Relaxed structures: P63/mmc MoSe2(0001) on P-3m1 CaMg2Sb2(10-11)

13 cells of MoSe2(0001) on 3 of CaMg2Sb2(10-11), with [4-510] along [2-1-1-3]; the film is strained by +1.7% and −4.9% in the plane and +1.1% along its normal. The learned potential PET-MAD placed the film on the substrate, for up to three pairs of terminations. DFT then relaxed up to 6 Å on each side of the interface, with the rest of the substrate held and the rest of the film rigid, and the same atoms of each slab alone.

The strained slab of P63/mmc MoSe2(0001) alone (52 Mo and 104 Se atoms), relaxed in r2SCAN+rVV10:
156
Lattice="2.3259 8.547 0 -13.9554 0 0 0 0 38.4" pbc="T T F"
Se -5.793 0.014 7.566
Se -0.247 0.672 7.566
Se -8.656 1.329 7.566
Se -3.109 1.987 7.566
Se -11.518 2.644 7.566
Se -5.972 3.302 7.566
Se -0.426 3.959 7.566
Se -8.835 4.617 7.566
Se -3.288 5.274 7.566
Se -11.697 5.931 7.566
Se -6.151 6.589 7.566
Se -0.605 7.246 7.566
Se -9.014 7.904 7.566
Mo -2.1 0.431 9.239
Mo -10.509 1.089 9.239
Mo -4.962 1.746 9.239
Mo 0.584 2.404 9.239
Mo -7.825 3.061 9.239
Mo -2.278 3.719 9.239
Mo -10.688 4.376 9.239
Mo -5.141 5.034 9.239
Mo 0.405 5.691 9.239
Mo -8.004 6.348 9.239
Mo -2.458 7.006 9.239
Mo -10.866 7.663 9.239
Mo -5.32 8.321 9.239
Se -5.793 0.015 10.913
Se -0.247 0.672 10.913
Se -8.656 1.33 10.913
Se -3.11 1.987 10.913
Se -11.519 2.645 10.913
Se -5.972 3.302 10.913
Se -0.426 3.959 10.913
Se -8.835 4.617 10.913
Se -3.288 5.274 10.913
Se -11.697 5.932 10.913
Se -6.151 6.589 10.913
Se -0.605 7.247 10.913
Se -9.014 7.904 10.913
Se -2.121 0.431 14.214
Se -10.53 1.088 14.214
Se -4.984 1.745 14.214
Se 0.563 2.403 14.214
Se -7.846 3.06 14.214
Se -2.3 3.718 14.214
Se -10.709 4.375 14.214
Se -5.163 5.033 14.214
Se 0.384 5.69 14.214
Se -8.025 6.348 14.214
Se -2.479 7.005 14.214
Se -10.888 7.663 14.214
Se -5.342 8.32 14.214
Mo -5.812 0.015 15.891
Mo -0.266 0.673 15.891
Mo -8.675 1.33 15.891
Mo -3.128 1.988 15.891
Mo -11.537 2.645 15.891
Mo -5.991 3.303 15.891
Mo -0.445 3.96 15.891
Mo -8.854 4.618 15.891
Mo -3.307 5.275 15.891
Mo -11.716 5.933 15.891
Mo -6.17 6.59 15.891
Mo -0.624 7.247 15.891
Mo -9.033 7.905 15.891
Se -2.12 0.43 17.567
Se -10.529 1.088 17.567
Se -4.982 1.745 17.567
Se 0.564 2.402 17.567
Se -7.845 3.06 17.567
Se -2.299 3.717 17.567
Se -10.708 4.375 17.567
Se -5.161 5.032 17.567
Se 0.385 5.69 17.567
Se -8.024 6.347 17.567
Se -2.478 7.005 17.567
Se -10.887 7.662 17.567
Se -5.34 8.32 17.567
Se -5.812 0.005 20.854
Se -0.266 0.662 20.854
Se -8.675 1.32 20.854
Se -3.128 1.977 20.854
Se -11.537 2.635 20.854
Se -5.991 3.292 20.854
Se -0.445 3.95 20.854
Se -8.854 4.607 20.854
Se -3.307 5.265 20.854
Se -11.716 5.922 20.854
Se -6.17 6.58 20.854
Se -0.623 7.237 20.854
Se -9.033 7.894 20.854
Mo -2.12 0.421 22.529
Mo -10.529 1.078 22.529
Mo -4.983 1.736 22.529
Mo 0.564 2.393 22.529
Mo -7.845 3.051 22.529
Mo -2.299 3.708 22.529
Mo -10.708 4.365 22.529
Mo -5.162 5.023 22.529
Mo 0.385 5.68 22.529
Mo -8.024 6.338 22.529
Mo -2.478 6.995 22.529
Mo -10.887 7.653 22.529
Mo -5.34 8.31 22.529
Se -5.813 0.006 24.205
Se -0.267 0.664 24.205
Se -8.676 1.321 24.205
Se -3.129 1.979 24.205
Se -11.539 2.636 24.205
Se -5.992 3.294 24.205
Se -0.446 3.951 24.205
Se -8.855 4.609 24.205
Se -3.308 5.266 24.205
Se -11.717 5.923 24.205
Se -6.171 6.581 24.205
Se -0.625 7.238 24.205
Se -9.034 7.896 24.205
Se -2.139 0.423 27.508
Se -10.547 1.081 27.508
Se -5.001 1.738 27.508
Se 0.545 2.396 27.508
Se -7.864 3.053 27.508
Se -2.317 3.711 27.508
Se -10.726 4.368 27.508
Se -5.18 5.026 27.508
Se 0.366 5.683 27.508
Se -8.043 6.341 27.508
Se -2.496 6.998 27.508
Se -10.905 7.655 27.508
Se -5.359 8.313 27.508
Mo -5.831 0.008 29.176
Mo -0.284 0.666 29.176
Mo -8.693 1.323 29.176
Mo -3.147 1.981 29.176
Mo -11.556 2.638 29.176
Mo -6.01 3.296 29.176
Mo -0.463 3.953 29.176
Mo -8.872 4.611 29.176
Mo -3.326 5.268 29.176
Mo -11.735 5.926 29.176
Mo -6.189 6.583 29.176
Mo -0.642 7.24 29.176
Mo -9.051 7.898 29.176
Se -2.14 0.422 30.849
Se -10.549 1.08 30.849
Se -5.003 1.737 30.849
Se 0.544 2.395 30.849
Se -7.865 3.052 30.849
Se -2.319 3.71 30.849
Se -10.728 4.367 30.849
Se -5.182 5.025 30.849
Se 0.365 5.682 30.849
Se -8.044 6.34 30.849
Se -2.498 6.997 30.849
Se -10.907 7.654 30.849
Se -5.361 8.312 30.849
